Relaxed crystal structures

Cs2NaAlH6 (Fm-3m), relaxed in r2SCAN+rVV10:
{"group": "Fm-3m", "cell": {"a": 8.526}, "sites": [["Cs", "8c", 0.25, 0.25, 0.25], ["Na", "4a", 0, 0, 0], ["Al", "4b", 0.5, 0.5, 0.5], ["H", "24e", 0.2904, 0, 0]]}

NaTaXe2Cl6 (Fm-3m), relaxed in r2SCAN+rVV10:
{"group": "Fm-3m", "cell": {"a": 10.646}, "sites": [["Xe", "8c", 0.25, 0.25, 0.25], ["Na", "4a", 0, 0, 0], ["Ta", "4b", 0.5, 0.5, 0.5], ["Cl", "24e", 0.2784, 0, 0]]}

NaTaKr2F6 (Fm-3m), relaxed in r2SCAN+rVV10:
{"group": "Fm-3m", "cell": {"a": 8.898}, "sites": [["Kr", "8c", 0.25, 0.25, 0.25], ["Na", "4a", 0, 0, 0], ["Ta", "4b", 0.5, 0.5, 0.5], ["F", "24e", 0.285, 0, 0]]}

NaTl2AlF6 (Fm-3m), relaxed in r2SCAN+rVV10:
{"group": "Fm-3m", "cell": {"a": 8.247}, "sites": [["Tl", "8c", 0.25, 0.25, 0.25], ["Na", "4a", 0, 0, 0], ["Al", "4b", 0.5, 0.5, 0.5], ["F", "24e", 0.2791, 0, 0]]}

Cs2NaScH6 (Fm-3m), relaxed in r2SCAN:
{"group": "Fm-3m", "cell": {"a": 9.006}, "sites": [["Cs", "8c", 0.25, 0.25, 0.25], ["Na", "4a", 0, 0, 0], ["Sc", "4b", 0.5, 0.5, 0.5], ["H", "24e", 0.2758, 0, 0]]}

Cs2NaYH6 (Fm-3m), relaxed in r2SCAN+rVV10:
{"group": "Fm-3m", "cell": {"a": 9.169}, "sites": [["Cs", "8c", 0.25, 0.25, 0.25], ["Na", "4a", 0, 0, 0], ["Y", "4b", 0.5, 0.5, 0.5], ["H", "24e", 0.2621, 0, 0]]}

NaTaKr2Cl6 (Fm-3m), relaxed in r2SCAN+rVV10:
{"group": "Fm-3m", "cell": {"a": 10.397}, "sites": [["Kr", "8c", 0.25, 0.25, 0.25], ["Na", "4a", 0, 0, 0], ["Ta", "4b", 0.5, 0.5, 0.5], ["Cl", "24e", 0.2735, 0, 0]]}

NaPaKr2Cl6 (Fm-3m), relaxed in r2SCAN+rVV10:
{"group": "Fm-3m", "cell": {"a": 10.713}, "sites": [["Kr", "8c", 0.25, 0.25, 0.25], ["Na", "4a", 0, 0, 0], ["Pa", "4b", 0.5, 0.5, 0.5], ["Cl", "24e", 0.2619, 0, 0]]}

NaPaXe2Br6 (Fm-3m), relaxed in r2SCAN+rVV10:
{"group": "Fm-3m", "cell": {"a": 11.405}, "sites": [["Xe", "8c", 0.25, 0.25, 0.25], ["Na", "4a", 0, 0, 0], ["Pa", "4b", 0.5, 0.5, 0.5], ["Br", "24e", 0.2628, 0, 0]]}

NaPaXe2Cl6 (Fm-3m), relaxed in r2SCAN+rVV10:
{"group": "Fm-3m", "cell": {"a": 10.907}, "sites": [["Xe", "8c", 0.25, 0.25, 0.25], ["Na", "4a", 0, 0, 0], ["Pa", "4b", 0.5, 0.5, 0.5], ["Cl", "24e", 0.2657, 0, 0]]}

NaPaKr2Cl6 (Fm-3m), relaxed in r2SCAN:
{"group": "Fm-3m", "cell": {"a": 10.881}, "sites": [["Kr", "8c", 0.25, 0.25, 0.25], ["Na", "4a", 0, 0, 0], ["Pa", "4b", 0.5, 0.5, 0.5], ["Cl", "24e", 0.2651, 0, 0]]}

NaPaKr2Cl6 (P312), relaxed in r2SCAN+rVV10:
{"group": "P312", "cell": {"a": 6.827, "c": 8.866}, "sites": [["Pa", "1a", 0, 0, 0], ["Na", "1c", "1/3", "2/3", 0], ["Kr", "1d", "1/3", "2/3", 0.5], ["Kr", "1f", "2/3", "1/3", 0.5], ["Cl", "6l", 0.3055, 0.3086, 0.1648]]}

NaPaKr2Cl6 (P-3m1), relaxed in r2SCAN+rVV10:
{"group": "P-3m1", "cell": {"a": 7.301, "c": 7.146}, "sites": [["Pa", "1a", 0, 0, 0], ["Na", "1b", 0, 0, 0.5], ["Kr", "2d", "1/3", "2/3", 0.6548], ["Cl", "6i", 0.1606, -0.1606, 0.2167]]}
